Relaxed structures: amorphous SiO2/HfO2 with an oxide layer of 75% Sr and 25% U

Each slab has the added oxide between SiO2 below and HfO2 above. Learned potentials melted, quenched and relaxed it. DFT then relaxed only its middle, for up to 12 steps.

A slab (Hf24O108Si24Sr6U2), relaxed in r2SCAN:
164
Lattice="10.5 0 0 0 10.5 0 0 0 29" pbc="T T F"
O 4.413 2.258 5.106
O 3.94 5.146 5.156
O 2.058 3.404 5.295
O 4.41 7.723 5.41
O 5.436 10.142 5.497
O 2.868 0.084 5.567
Si 3.628 3.621 5.64
O 1.858 6.798 5.565
O 9.622 7.086 5.614
O 0.536 1.276 5.803
O 7.02 7.79 5.772
Si 4.308 0.776 5.855
Si 3.434 6.524 5.892
O 0.703 9.109 5.984
O 10.113 3.799 6.136
Si 5.616 8.594 6.061
Si 0.883 2.815 6.224
O 7.891 5.193 6.245
Si 0.564 7.515 6.242
Si 1.424 10.497 6.303
Si 8.194 6.815 6.366
Si 8.693 3.921 6.909
O 8.135 2.381 6.957
O 3.928 3.719 7.229
O 4.317 1.161 7.446
O 3.536 6.479 7.502
O 1.507 2.741 7.74
O 5.439 8.671 7.678
O 0.491 7.145 7.838
O 1.609 0.13 7.925
O 8.406 7.182 7.946
O 6.822 0.281 7.974
Si 7.302 1.797 8.241
Si 4.563 2.6 8.183
O 6.127 2.892 8.281
O 8.848 4.271 8.47
Si 1.221 1.483 8.727
Si 3.252 5.528 8.765
Si 6.03 9.64 8.828
Si 9.74 7.282 8.885
O 10.249 1.299 9.255
O 1.917 5.022 9.258
O 4.609 5.445 9.608
O 4.148 2.628 9.713
O 7.174 5.681 9.839
O 7.073 8.898 9.766
O 4.844 10.132 9.784
O 7.602 1.89 9.889
Si 8.624 4.969 9.854
O 9.604 8.585 9.854
O 9.754 6.106 10.028
O 2.054 1.452 10.163
Si 5.829 5.336 10.635
Si 8.276 8.906 10.828
Si 3.306 2.071 10.964
O 8.7 3.938 11.095
O 3.062 8.709 11.054
Si 7.469 2.821 11.208
O 6.082 3.828 11.246
Sr 0.466 10.333 11.187
Si 4.318 9.745 11.269
O 8.627 10.148 11.728
O 3.879 0.753 11.805
O 7.838 7.675 11.833
O 2.604 6.098 11.939
O 5.607 6.353 11.875
O 3.033 3.294 11.952
O 5.5 9.019 12.146
Si 2.381 7.697 12.216
O 0.799 8.027 12.303
Si 6.356 7.653 12.548
O 7.345 2.213 12.674
Sr 9.969 5.933 12.728
Si 2.647 4.684 12.832
O 1.246 4.423 13.524
O 7.624 4.878 13.531
O 2.992 8.29 13.564
O 0.506 0.015 13.774
O 3.97 4.845 13.773
U 6 3.922 13.881
Sr 8.208 0.379 13.998
O 6.48 7.537 14.13
O 9.366 7.63 14.389
O 5.074 2.415 14.499
U 0.868 8.879 14.727
O 1.345 7.228 15.315
Sr 2.704 1.927 15.439
Sr 4.314 7.779 15.404
O 6.011 4.88 15.644
Hf 7.976 8.107 15.729
O 6.601 9.634 15.743
O 2.579 9.919 15.7
O 9.477 9.664 15.81
O 7.789 6.53 17.136
O 1.715 3.399 17.214
Sr 9.831 4.86 17.239
O 4.338 0.979 17.446
O 1.008 0.86 17.513
O 4.386 6.292 17.505
O 0.944 8.817 17.496
O 4.524 8.957 17.528
O 8.091 0.937 17.556
Hf 6.211 5.104 17.634
O 1.276 6.061 17.714
O 8.023 8.927 17.68
Hf 6.265 10.159 17.742
Hf 2.69 10.009 17.773
Hf 9.807 10.09 17.871
O 7.54 3.734 18.015
O 4.73 3.758 18.015
Hf 2.861 4.854 18.091
Hf 1.09 2.272 18.998
O 9.922 3.309 18.972
Hf 4.366 2.127 19.106
Hf 8.213 2.207 19.086
Hf 0.974 7.447 19.095
Hf 8.06 7.499 19.149
Hf 4.512 7.603 19.123
O 2.732 8.623 19.287
O 6.248 8.767 19.321
O 6.232 1.164 19.428
O 9.776 8.687 19.369
O 2.757 0.833 19.508
O 2.724 3.416 19.543
O 6.296 6.146 19.478
O 9.669 6.191 19.492
O 9.818 0.864 19.56
O 2.87 6.149 19.662
O 1.02 2.054 21.22
O 4.521 2.052 21.217
O 8.022 2.052 21.218
O 1.02 7.305 21.227
O 4.52 7.303 21.222
O 8.025 7.302 21.225
O 1.022 4.779 21.42
O 4.521 4.778 21.418
O 8.024 4.777 21.417
O 1.023 10.027 21.417
O 4.523 10.026 21.414
O 8.026 10.025 21.417
Hf 2.773 0.641 21.702
Hf 6.275 0.64 21.702
Hf 9.774 0.641 21.704
Hf 2.772 5.893 21.71
Hf 6.274 5.891 21.708
Hf 9.773 5.893 21.711
Hf 1.022 3.305 22.806
Hf 4.522 3.303 22.803
Hf 8.023 3.303 22.804
Hf 1.023 8.558 22.81
Hf 4.523 8.556 22.806
Hf 8.025 8.555 22.808
O 2.775 2.01 23.173
O 6.272 2.011 23.171
O 9.77 2.009 23.176
O 2.771 4.451 23.233
O 6.272 4.451 23.231
O 9.773 4.45 23.233
O 2.778 7.262 23.182
O 6.27 7.263 23.177
O 9.771 7.26 23.186
O 2.772 9.704 23.23
O 6.274 9.703 23.229
O 9.775 9.702 23.233

A slab (Hf24O108Si24Sr6U2), relaxed in r2SCAN:
164
Lattice="10.5 0 0 0 10.5 0 0 0 30" pbc="T T F"
O 0.461 9.756 5.437
O 0.655 1.933 5.542
O 9.621 7.134 5.632
O 3.019 0.403 5.87
O 9.746 4.379 5.936
Si 1.363 0.512 6.046
Si 9.87 8.713 6.131
O 8.379 9.39 6.12
Si 10.28 2.947 6.527
O 5.738 10.232 6.55
Si 9.252 5.818 6.58
Si 4.124 10.233 6.927
O 7.651 5.815 6.985
O 3.642 8.702 6.988
O 8.962 2.128 7.065
O 4.944 6.432 7.064
Si 7.14 9.61 7.177
O 2.16 6.698 7.527
O 0.056 8.493 7.583
O 1.25 0.537 7.663
Si 3.674 7.267 7.699
O 0.745 3.134 7.843
Si 6.43 6.566 7.778
O 6.796 8.162 7.841
O 10.139 5.967 7.936
Si 0.728 7.141 8.179
O 7.773 0.113 8.291
O 4.055 0.388 8.421
Si 8.644 1.46 8.517
Si 0.999 1.764 8.699
O 10.056 1.273 9.307
O 6.143 5.999 9.3
O 3.961 7.389 9.294
O 7.797 2.58 9.359
O 1.092 7.527 9.69
O 1.975 2.159 9.872
Si 4.598 0.384 9.99
O 5.584 1.635 10.179
Si 4.865 6.412 10.239
O 9.517 9.004 10.541
O 5.316 9.546 10.549
Si 7.069 2.018 10.69
O 3.958 5.183 10.828
Si 0.153 7.917 10.924
O 7.982 0.707 11.009
O 3.441 0.579 11.118
Si 2.352 1.736 11.373
O 10.007 6.524 11.389
O 5.376 7.185 11.568
Si 8.601 9.858 11.584
Si 5.767 8.751 11.913
O 6.953 2.958 11.997
O 10.306 3.772 11.999
O 1.128 8.669 12.03
O 7.386 8.875 11.966
O 2.858 3.086 12.096
Si 3.104 4.684 12.126
O 1.23 0.997 12.28
Si 0.065 5.279 12.3
O 1.742 5.569 12.336
O 9.644 10.221 12.819
Si 0.784 10.027 12.917
O 5.199 9.01 13.39
O 3.94 5.019 13.499
O 7.098 0.926 13.601
Si 6.735 2.494 13.591
O 9.841 5.728 13.716
Sr 9.922 2.364 13.927
Sr 2.869 7.645 13.915
O 5.16 2.754 13.975
O 8.294 8.37 14.307
O 1.498 9.84 14.318
O 7.685 3.407 14.521
Sr 7.144 5.97 14.565
Si 4.35 3.959 14.735
U 7.258 9.68 15.009
Si 10.298 5.711 15.282
O 3.097 3.309 15.492
O 1.038 6.73 15.456
O 0.228 4.169 15.57
Sr 3.424 0.717 15.667
O 8.858 0.685 15.665
O 5.206 4.869 15.76
O 5.964 0.083 15.892
O 1.109 1.554 16.128
O 8.97 6.122 16.116
O 3.481 7.858 16.195
O 6.547 7.826 16.343
Hf 10.436 0.08 16.803
O 8.905 8.948 16.899
O 5.383 2.426 16.961
Hf 1.487 3.409 16.988
Sr 7.968 2.7 17.207
Hf 1.85 7.243 17.286
O 2.465 5.145 17.485
O 1.084 9.094 17.472
Hf 4.919 8.119 17.613
Hf 4.549 4.201 17.733
O 4.321 10.068 17.831
U 8.378 7.437 17.921
O 3.099 2.413 18.199
O 0.011 3.687 18.338
O 4.844 6.172 18.252
O 10.022 1.04 18.405
O 0.045 6.643 18.428
Hf 5.22 1.159 18.486
O 7.672 5.754 18.461
O 7.085 0.613 18.727
O 3.058 7.816 18.903
O 6.194 3.691 18.959
O 6.563 8.43 18.976
O 9.043 8.804 19.547
O 3.757 4.313 19.746
Hf 0.001 5.196 19.916
Hf 3.661 6.246 20.042
Hf 10.261 2.152 20.074
O 8.862 3.645 20.244
Sr 0.921 8.954 20.154
Hf 7.545 9.847 20.157
Hf 2.992 2.539 20.279
Hf 7.164 4.81 20.293
O 4.741 1.319 20.431
O 1.252 3.606 20.459
O 1.569 1.037 20.622
O 8.789 6.117 20.694
O 1.653 6.266 20.665
O 8.823 0.816 20.775
O 5.507 6.09 20.781
O 3.472 2.44 22.331
O 6.974 2.441 22.331
O 10.475 2.439 22.334
O 3.475 7.69 22.329
O 6.978 7.692 22.328
O 10.478 7.692 22.327
O 3.475 5.164 22.527
O 6.973 5.163 22.526
O 10.472 5.163 22.528
O 3.474 10.413 22.524
O 6.977 10.415 22.526
O 10.474 10.412 22.527
Hf 1.724 1.027 22.815
Hf 5.225 1.028 22.813
Hf 8.726 1.029 22.817
Hf 1.724 6.277 22.811
Hf 5.224 6.279 22.812
Hf 8.722 6.277 22.814
Hf 3.474 3.691 23.916
Hf 6.972 3.691 23.916
Hf 10.473 3.691 23.918
Hf 3.474 8.941 23.913
Hf 6.976 8.942 23.913
Hf 10.475 8.939 23.915
O 1.724 2.396 24.288
O 5.224 2.395 24.286
O 8.726 2.397 24.288
O 1.724 4.837 24.339
O 5.224 4.837 24.34
O 8.721 4.837 24.342
O 1.724 7.646 24.282
O 5.227 7.647 24.284
O 8.725 7.646 24.285
O 1.725 10.087 24.341
O 5.224 10.087 24.338
O 8.724 10.088 24.343

A slab (Hf24O108Si24Sr6U2), relaxed in r2SCAN:
164
Lattice="10.5 0 0 0 10.5 0 0 0 30" pbc="T T F"
O 0.962 0.732 5.545
O 6.463 9.793 5.492
O 8.982 10.395 5.553
O 8.366 7.775 5.73
O 3.79 0.089 5.773
O 9.45 2.54 5.793
O 7.145 3.904 5.873
O 9.337 5.275 6.103
Si 7.912 9.303 6.071
Si 9.97 1.032 6.153
O 4.889 5.607 6.176
O 4.597 8.189 6.22
Si 5.062 9.721 6.33
Si 2.286 0.317 6.409
O 4.737 3.018 6.416
Si 8.681 3.822 6.441
Si 5.747 4.28 6.607
Si 9.066 6.73 6.784
Si 4.341 6.861 7.081
O 0.046 7.358 7.115
O 1.889 9.407 7.121
O 2.49 1.681 7.283
O 2.732 6.909 7.426
Si 3.699 2.698 7.605
Si 1.471 7.931 7.678
O 7.829 9.237 7.704
O 9.979 0.842 7.769
O 5.452 10.163 7.869
O 8.011 6.479 8.044
O 8.748 3.639 8.06
O 3.157 4.156 8.146
O 6.177 4.528 8.158
O 5.326 6.929 8.39
O 4.516 2.015 8.824
O 0.675 4.201 8.784
Si 6.609 5.971 8.765
Si 6.807 9.943 8.759
O 1.262 8.086 9.22
Si 9.525 0.661 9.323
Si 9.728 3.688 9.328
O 7.849 0.555 9.43
Si 2.204 4.396 9.44
O 9.847 2.155 10.011
O 6.294 9.057 9.996
O 10.265 9.928 10.104
O 2.389 5.771 10.266
O 6.599 6.366 10.337
Si 4.083 2.202 10.417
O 2.634 3.154 10.439
O 9.14 4.704 10.434
Si 0.409 8.417 10.525
O 9.735 7.323 10.806
Si 5.805 7.741 10.839
O 4.201 7.576 10.961
O 3.473 0.801 11.064
O 5.314 2.65 11.259
Si 2.785 6.879 11.459
Si 9.523 5.862 11.558
O 1.595 8.036 11.604
Sr 7.05 1.067 12.039
O 6.466 8.103 12.276
O 0.241 5.293 12.406
Sr 0.848 2.926 12.466
O 8.258 6.094 12.568
O 9.18 10.066 12.574
Si 3.704 0.628 12.678
O 3.032 6.147 12.871
O 7.592 3.126 13.079
O 5.167 0.292 13.169
Si 7.288 7.164 13.312
O 2.621 10.108 13.388
O 2.946 1.951 13.468
O 6.112 6.254 13.998
O 0.534 1.153 14.167
Si 2.092 0.805 14.416
O 8.053 8.061 14.381
U 9.543 9.861 14.429
U 7.018 4.16 14.553
Hf 4.059 6.088 14.637
O 7.828 0.505 14.767
O 5.104 3.967 14.778
Sr 0.377 6.239 14.757
O 0.514 8.629 14.841
O 9.055 4.465 14.863
O 3.965 7.866 15.12
Sr 5.772 9.389 15.091
O 2.394 5.26 15.754
O 2.632 0.713 15.905
O 7.283 2.872 16.316
O 9.614 10.166 16.438
O 7.213 5.407 16.498
Hf 8.069 1.063 16.779
O 4.514 5.807 16.792
Hf 8.924 4.318 16.917
Sr 4.347 2.133 17.02
O 9.802 2.46 17.027
O 6.199 0.423 17.211
Si 2.99 5.43 17.289
O 10.203 5.764 17.314
O 6.583 8.341 17.341
Sr 1.525 9.478 17.314
Hf 6.068 6.539 17.826
O 3.276 4.103 18.212
O 2.19 6.523 18.188
O 3.86 0.197 18.539
Hf 5.503 9.506 18.676
O 8.615 0.896 18.765
O 4.602 7.663 18.829
O 8.978 4.015 18.92
Hf 10.273 2.163 19.001
O 1.238 0.921 19.105
Hf 0.214 5.556 19.329
O 0.999 3.74 19.524
O 6.742 5.734 19.465
O 1.806 8.948 19.761
O 6.718 9.878 20.104
Hf 2.804 0.286 20.236
O 6.625 2.705 20.209
Hf 3.07 7.468 20.218
Hf 2.918 4.135 20.318
Hf 7.723 4.395 20.413
Hf 7.598 1.063 20.475
O 1.663 5.944 20.603
O 3.592 2.257 20.682
O 9.353 2.204 20.848
O 4.156 5.645 20.781
O 9.362 5.706 20.782
O 4.117 9.28 20.824
O 2.895 0.537 22.45
O 8.148 0.543 22.436
O 8.148 4.038 22.436
O 2.898 7.525 22.449
O 8.15 7.536 22.433
O 2.896 4.026 22.456
O 0.173 0.539 22.645
O 5.418 0.539 22.633
O 0.173 4.037 22.648
O 5.42 4.037 22.639
O 0.176 7.539 22.64
O 5.422 7.535 22.629
Hf 4.301 2.287 22.935
Hf 9.557 2.289 22.927
Hf 4.303 5.785 22.934
Hf 9.559 5.789 22.924
Hf 4.305 9.285 22.927
Hf 9.56 9.289 22.924
Hf 1.64 0.535 24.036
Hf 6.889 0.539 24.018
Hf 1.639 4.034 24.041
Hf 6.892 4.039 24.021
Hf 1.64 7.534 24.034
Hf 6.891 7.538 24.015
O 2.932 2.279 24.414
O 8.179 2.292 24.393
O 2.931 5.783 24.409
O 8.18 5.792 24.387
O 2.932 9.28 24.397
O 5.74 9.289 24.448
O 8.179 9.289 24.385
O 0.488 2.286 24.465
O 5.74 2.288 24.455
O 0.488 5.789 24.461
O 5.741 5.792 24.455
O 0.489 9.286 24.462

A slab (Hf24O108Si24Sr6U2), relaxed in r2SCAN:
164
Lattice="10.5 0 0 0 10.5 0 0 0 30" pbc="T T F"
O 3.967 4.629 5.447
O 3.258 1.998 5.683
O 1.226 3.705 5.739
O 4.621 7.228 5.78
Si 2.859 3.557 6.042
O 6.643 5.344 6.11
Si 5.016 5.669 6.194
O 6.356 9.007 6.445
O 9.648 1.973 6.511
O 9.304 4.615 6.49
O 8.404 7.239 6.548
O 3.869 9.921 6.499
Si 10.417 3.417 6.721
Si 4.815 8.59 6.714
O 8.76 9.915 6.672
Si 3.644 0.997 6.929
Si 8.084 5.656 6.875
Si 7.81 8.662 7.077
Si 8.967 0.831 7.46
O 5.014 1.647 7.518
O 2.965 3.715 7.654
O 4.716 5.544 7.772
O 7.546 1.38 8.018
O 2.458 1.23 8.071
O 0.539 3.223 8.24
O 4.599 8.04 8.244
O 2.336 6.853 8.428
O 8.011 5.58 8.504
Si 2.073 2.758 8.606
Si 6.07 1.26 8.665
Si 3.93 6.607 8.67
O 7.625 8.585 8.71
O 9.85 0.458 8.754
O 5.637 10.237 9.033
O 10.43 6.488 9.228
O 0.984 8.976 9.319
Si 1.262 7.392 9.511
Si 9.008 5.93 9.724
Si 6.426 9.061 9.811
Si 0.121 10.155 9.938
O 6.067 2.193 9.964
O 2.406 3.078 10.149
O 4.081 6.376 10.253
O 9.231 4.507 10.404
O 1.161 0.557 10.791
O 8.372 7.02 10.797
O 5.503 8.137 10.755
O 3.358 9.406 10.887
O 1.932 7.29 10.989
O 7.421 9.603 10.99
Si 3.78 7.816 11.171
O 9.882 9.291 11.151
Si 5.992 2.684 11.49
Si 8.511 8.53 11.472
Si 3.077 2.961 11.63
O 4.605 3.527 11.61
Si 2.424 10.429 11.709
Si 8.797 3.741 11.752
O 7.119 3.831 11.814
O 9.308 2.278 11.883
O 3.158 1.367 12.003
O 6.055 1.457 12.516
Sr 5.968 6.11 12.463
O 3.924 7.502 12.741
O 2.269 3.694 12.818
O 9.309 4.831 12.878
O 8.429 8.122 13.046
O 1.801 9.838 13.068
Sr 0.574 1.743 13.221
Sr 1.091 7.426 13.225
Si 6.24 0.936 14.049
O 7.202 10.135 14.035
O 5.173 4.609 14.251
Si 7.622 8.636 14.406
Si 9.511 4.724 14.494
O 2.742 6.043 14.636
O 4.817 0.501 14.701
O 6.38 7.618 14.755
O 6.994 2.102 14.881
O 9.971 3.248 14.9
O 0.008 5.925 14.949
U 3.098 4.237 15.022
O 8.041 5.184 15.103
Sr 4.011 8.368 15.055
O 2.615 2.286 15.166
Hf 6.474 3.898 15.518
O 8.557 8.439 15.685
O 4.78 3.026 16.262
Hf 3.956 1.126 16.474
O 1.561 4.302 16.472
Sr 0.637 2.08 16.683
Hf 7.623 6.856 16.655
O 2.267 0.017 16.755
O 1.768 7.68 16.756
O 3.941 5.276 16.872
Hf 0.698 6.061 16.906
O 6.455 5.2 17.118
O 5.061 10.155 17.241
O 9.301 6.412 17.45
O 3.401 2.272 18.236
Hf 1.931 9.15 18.198
O 6.321 2.94 18.414
U 4.712 4.226 18.389
O 6.857 7.746 18.362
O 10.074 2.481 18.63
O 3.697 8.291 18.703
O 0.044 8.698 18.752
O 0.566 5.488 19.004
Hf 5.678 9.473 18.975
O 7.32 0.154 19.341
O 3.133 5.153 19.27
O 1.856 0.183 19.595
O 5.444 5.676 19.837
Hf 10.205 3.818 19.934
Sr 9.79 0.276 20.026
O 4.855 0.482 20.035
Hf 10.285 7.129 19.972
Hf 3.104 1.611 20.113
Hf 6.624 1.86 20.084
Hf 3.613 6.891 20.138
O 8.754 5.557 20.161
Hf 7.128 6.714 20.17
O 1.697 7.705 20.541
O 8.453 2.783 20.64
O 1.508 2.973 20.627
O 4.895 2.975 20.575
O 5.305 8.108 20.63
O 8.579 8.165 20.632
O 10.319 1.614 22.247
O 10.321 6.863 22.248
O 3.323 1.614 22.252
O 6.82 1.616 22.25
O 3.323 6.864 22.25
O 6.816 6.865 22.252
O 3.324 4.141 22.443
O 6.817 4.142 22.444
O 10.322 4.139 22.443
O 3.324 9.391 22.444
O 6.819 9.393 22.442
O 10.321 9.391 22.442
Hf 1.573 3.025 22.73
Hf 5.071 3.024 22.735
Hf 8.57 3.026 22.732
Hf 1.571 8.277 22.729
Hf 5.071 8.274 22.733
Hf 8.57 8.276 22.732
Hf 3.324 0.36 23.834
Hf 6.822 0.362 23.834
Hf 10.322 0.364 23.832
Hf 3.323 5.611 23.834
Hf 6.82 5.61 23.836
Hf 10.322 5.611 23.831
O 1.567 1.657 24.204
O 5.075 1.655 24.21
O 8.573 1.655 24.207
O 1.568 6.905 24.201
O 5.071 6.904 24.208
O 8.573 6.902 24.202
O 1.574 4.463 24.258
O 5.069 4.461 24.265
O 8.57 4.461 24.258
O 1.574 9.715 24.256
O 5.072 9.712 24.261
O 8.57 9.713 24.258

A slab (Hf24O108Si24Sr6U2), relaxed in r2SCAN:
164
Lattice="10.5 0 0 0 10.5 0 0 0 30" pbc="T T F"
O 2.502 4.258 5.32
O 5.231 5.897 5.542
O 10.445 3.09 5.738
Si 3.899 4.96 5.969
O 7.493 2.953 6.164
O 7.966 6.501 6.199
Si 1.437 3.488 6.333
O 4.702 3.563 6.297
Si 9.06 3.06 6.679
Si 6.396 6.218 6.686
O 0.376 6.528 6.711
O 3.147 6.063 6.942
O 2.119 2.193 6.997
Si 6.14 3.351 7.046
Si 9.309 6.097 7.081
O 9.16 4.525 7.323
O 5.918 7.503 7.542
O 6.425 4.864 7.623
Si 1.668 5.991 7.632
O 9.197 1.808 7.712
O 1.319 4.409 7.693
O 5.834 2.175 8.116
O 5.696 10.062 8.28
O 3.481 0.656 8.362
Si 2.323 1.757 8.549
O 9.209 6.753 8.53
Si 6.169 8.598 8.701
Si 5.029 0.92 8.78
O 7.749 8.847 8.892
O 0.892 1.212 9.071
O 1.892 6.64 9.112
Si 9.854 1.72 9.194
O 2.973 2.743 9.713
Si 8.446 7.597 9.668
O 0.712 9.038 9.735
O 9.867 3.144 9.966
O 5.451 8.036 10.01
O 9.259 0.464 10.057
Si 1.757 7.883 10.185
O 5.02 1.145 10.389
O 7.45 6.544 10.426
O 3.101 8.733 10.463
Si 10.093 9.705 10.723
Si 4.061 2.389 10.876
O 9.151 8.379 10.895
O 5.135 3.602 11.043
Si 4.426 8.212 11.246
O 7.825 2.976 11.376
Si 9.329 3.634 11.409
O 1.363 7.2 11.617
O 9.166 5.228 11.67
Si 7.789 6.041 11.921
O 3.913 6.743 11.927
Si 6.418 3.464 12.007
O 0.085 10.174 12.164
O 3.423 1.979 12.281
O 5.112 9.062 12.398
O 10.296 3.221 12.613
O 6.687 4.983 12.588
Si 2.408 6.463 12.628
O 1.902 4.907 12.736
O 7.726 7.233 12.965
O 6.16 2.466 13.243
Sr 6.882 0.093 13.251
Si 0.893 3.933 13.607
Si 10.387 10.034 13.812
Si 3.256 2.245 13.874
O 9.699 8.544 14.024
O 1.685 2.567 14.099
O 2.599 7.041 14.123
Sr 5.222 7.366 14.19
O 4.012 3.658 14.326
O 9.417 0.688 14.362
Si 8.299 7.866 14.413
O 1.364 9.894 14.464
O 7.106 8.852 14.848
O 3.696 1.059 14.852
O 0.408 4.531 14.996
U 6.015 3.715 15.138
O 8.43 6.532 15.356
O 7.681 2.984 15.546
Hf 2.272 8.579 15.661
O 5.308 5.362 15.879
O 4.171 8.428 15.961
Sr 10.057 2.331 16.083
Sr 2.719 5.162 16.21
O 5.138 2.494 16.51
O 1.274 7.102 16.593
Hf 3.399 1.289 16.894
O 9.454 8.422 16.967
U 9.62 6.57 17.143
O 2.336 10.013 17.233
O 2.322 2.856 17.351
O 9.008 4.744 17.353
Sr 5.595 8.693 18.022
O 4.297 1.025 18.622
O 7.995 7.216 18.661
Sr 5.451 3.353 18.762
O 0.429 5.107 18.833
O 7.601 2.207 18.93
O 0.122 2.517 18.932
O 3.556 4.927 18.902
O 3.481 7.82 18.86
O 7.404 10.01 18.854
O 0.138 10.25 18.873
O 0.243 7.668 19.03
Hf 1.825 8.987 19.049
Hf 1.855 3.773 19.314
Hf 9.045 9.047 19.282
Hf 8.876 3.69 19.384
O 7.09 4.767 19.451
Hf 3.585 6.456 20.339
Hf 7.263 0.887 20.424
Hf 0.257 1.106 20.431
O 2.176 10.392 20.404
Hf 7.446 6.365 20.477
Hf 4.058 0.77 20.624
Hf 0.32 6.31 20.567
O 5.521 7.026 20.688
O 5.57 10.117 20.711
O 2.034 2.42 20.822
O 9.162 5.158 20.794
O 9.051 10.419 20.81
O 5.49 2.268 20.929
O 1.979 5.151 20.859
O 1.983 7.722 20.924
O 9.096 2.437 21.005
O 9.029 7.739 20.968
O 0.288 1.252 22.611
O 3.785 1.252 22.612
O 7.288 1.255 22.61
O 0.289 6.503 22.613
O 3.787 6.503 22.614
O 7.291 6.504 22.613
O 0.294 3.78 22.808
O 3.792 3.779 22.808
O 7.293 3.781 22.805
O 0.292 9.028 22.807
O 3.791 9.028 22.808
O 7.292 9.03 22.805
Hf 2.042 2.664 23.097
Hf 5.543 2.666 23.095
Hf 9.042 2.666 23.095
Hf 2.041 7.915 23.099
Hf 5.542 7.916 23.097
Hf 9.041 7.916 23.098
Hf 0.292 0.001 24.195
Hf 3.792 0.002 24.196
Hf 7.293 0.002 24.194
Hf 3.794 5.249 24.198
Hf 0.294 5.251 24.198
Hf 7.294 5.251 24.197
O 2.038 1.294 24.57
O 5.539 1.296 24.566
O 9.039 1.296 24.567
O 2.045 4.103 24.622
O 5.545 4.104 24.621
O 9.043 4.104 24.621
O 2.039 6.544 24.573
O 5.54 6.545 24.569
O 9.042 6.545 24.571
O 2.043 9.353 24.622
O 5.544 9.354 24.62
O 9.042 9.354 24.621

A slab (Hf24O108Si24Sr6U2), relaxed in r2SCAN:
164
Lattice="10.5 0 0 0 10.5 0 0 0 29" pbc="T T F"
O 4.016 4.548 5.134
O 9.2 5.596 5.206
O 5.059 8.904 5.215
O 6.581 5.103 5.34
O 1.372 5.433 5.253
O 3.246 7.139 5.313
O 7.426 7.683 5.379
O 5.934 2.507 5.498
O 7.062 10.428 5.452
O 8.515 2.015 5.601
O 2.529 9.743 5.592
Si 2.9 5.617 5.721
O 0.161 3.307 5.774
Si 5.436 4.038 5.805
Si 7.759 6.128 5.788
O 0.315 0.647 5.904
Si 0.003 4.905 5.927
Si 3.629 8.592 5.885
Si 6.535 8.962 5.881
Si 7.073 1.446 6.031
Si 9.963 1.967 6.304
Si 1.467 10.311 6.677
O 2.956 5.472 7.346
O 5.168 4.098 7.42
O 7.894 6.068 7.399
O 0.84 8.974 7.395
O 10.377 5.223 7.526
O 3.792 8.636 7.521
O 6.391 8.9 7.52
O 7.075 1.338 7.65
O 2.117 0.875 7.75
O 9.82 1.981 7.924
O 5.305 6.587 7.88
Si 4.356 5.309 8.145
O 4.625 1.343 8.229
Si 5.158 8.145 8.262
Si 9.157 5.873 8.379
Si 3.205 0.982 8.935
Si 6.121 1.518 8.884
O 9.835 7.261 8.934
Si 0.524 8.394 8.917
O 8.71 4.799 9.511
O 6.622 2.918 9.566
O 1.927 7.812 9.554
O 4.04 5.146 9.71
O 4.733 8.152 9.81
O 3.098 10.131 9.8
O 6.134 0.277 9.913
Sr 0.052 2.536 9.941
O 0.03 9.55 9.983
O 2.798 2.107 10.083
Si 3.213 8.587 10.216
Si 7.478 4.061 10.323
O 6.455 5.221 10.803
Si 4.854 4.968 11.116
Si 5.848 0.157 11.523
O 4.664 3.414 11.508
Si 3.543 2.25 11.614
O 8.297 3.44 11.559
Si 10.245 9.877 11.563
O 9.791 0.913 11.716
O 3.186 8.364 11.806
O 4.438 0.916 11.876
O 7.161 1.071 11.985
O 5.957 9.235 12.131
O 4.476 5.888 12.34
O 9.373 8.725 12.311
O 1.171 9.88 12.431
O 2.451 2.588 12.71
Si 2.169 8.709 12.994
U 8.356 2.046 13.206
Sr 6.307 7.355 13.224
O 1.319 7.396 13.41
O 9.975 3.157 13.552
Hf 9.852 7.831 14.032
Sr 2.996 5.507 14.134
Sr 1.364 1.175 14.303
O 6.501 1.623 14.306
O 8.855 6.125 14.322
O 2.887 9.405 14.281
O 9.218 0.813 14.597
O 4.458 7.327 14.979
O 8.075 8.551 15.001
O 8.073 3.63 15.223
O 5.256 9.836 15.218
O 0.837 5.436 15.296
U 9.754 4.449 15.386
Si 3.989 8.82 15.399
O 0.115 9.116 15.362
Si 5.786 0.847 15.52
O 0.49 2.775 15.946
O 4.505 1.679 16.062
Hf 8.941 9.931 16.076
O 7.064 0.645 16.604
Sr 7.359 6.83 16.897
O 3.298 8.741 16.867
O 9.545 5.753 17.398
O 5.328 5.645 17.513
O 2.106 1.093 17.671
O 9.179 8.522 17.668
O 9.126 3.266 17.771
O 2.308 3.653 17.8
O 5.823 8.398 17.784
O 9.642 0.657 17.945
Hf 3.886 2.156 17.918
Hf 0.594 2.315 17.862
O 5.873 3 17.936
O 2.171 6.558 18.004
Hf 7.59 1.988 18.14
Hf 4.195 7.185 18.053
Hf 0.282 7.102 18.182
O 4.539 0.55 18.871
Sr 2.386 9.794 19.055
O 7.464 5.649 19.204
Hf 5.725 4.588 19.268
Hf 9.123 4.607 19.345
O 7.433 0.445 19.381
Hf 2.293 4.811 19.423
Hf 5.81 9.59 19.358
Hf 9.059 9.642 19.391
O 0.347 5.776 19.647
O 4.043 5.783 19.647
O 0.5 3.166 19.743
O 0.337 8.537 19.688
O 3.949 3.245 19.765
O 4.159 8.383 19.785
O 7.588 3.167 19.852
O 7.557 8.457 19.884
O 2.257 4.371 21.467
O 5.759 4.373 21.467
O 9.257 4.371 21.466
O 2.256 9.624 21.479
O 5.759 9.622 21.477
O 9.255 9.623 21.482
O 2.257 1.843 21.666
O 5.755 1.844 21.667
O 9.255 1.844 21.668
O 2.257 7.097 21.671
O 5.756 7.096 21.67
O 9.257 7.096 21.672
Hf 0.507 2.958 21.948
Hf 7.505 2.958 21.949
Hf 4.006 2.957 21.95
Hf 0.507 8.211 21.963
Hf 4.007 8.209 21.961
Hf 7.506 8.21 21.962
Hf 2.256 0.374 23.061
Hf 5.756 0.372 23.06
Hf 9.255 0.376 23.062
Hf 2.256 5.619 23.053
Hf 5.756 5.619 23.053
Hf 9.256 5.618 23.053
O 0.506 4.323 23.423
O 4.008 4.323 23.424
O 7.509 4.324 23.423
O 0.507 9.578 23.438
O 4.011 9.575 23.435
O 7.504 9.577 23.438
O 0.506 1.519 23.478
O 4.005 1.517 23.481
O 7.504 1.519 23.479
O 0.506 6.763 23.482
O 4.005 6.763 23.483
O 7.504 6.764 23.482
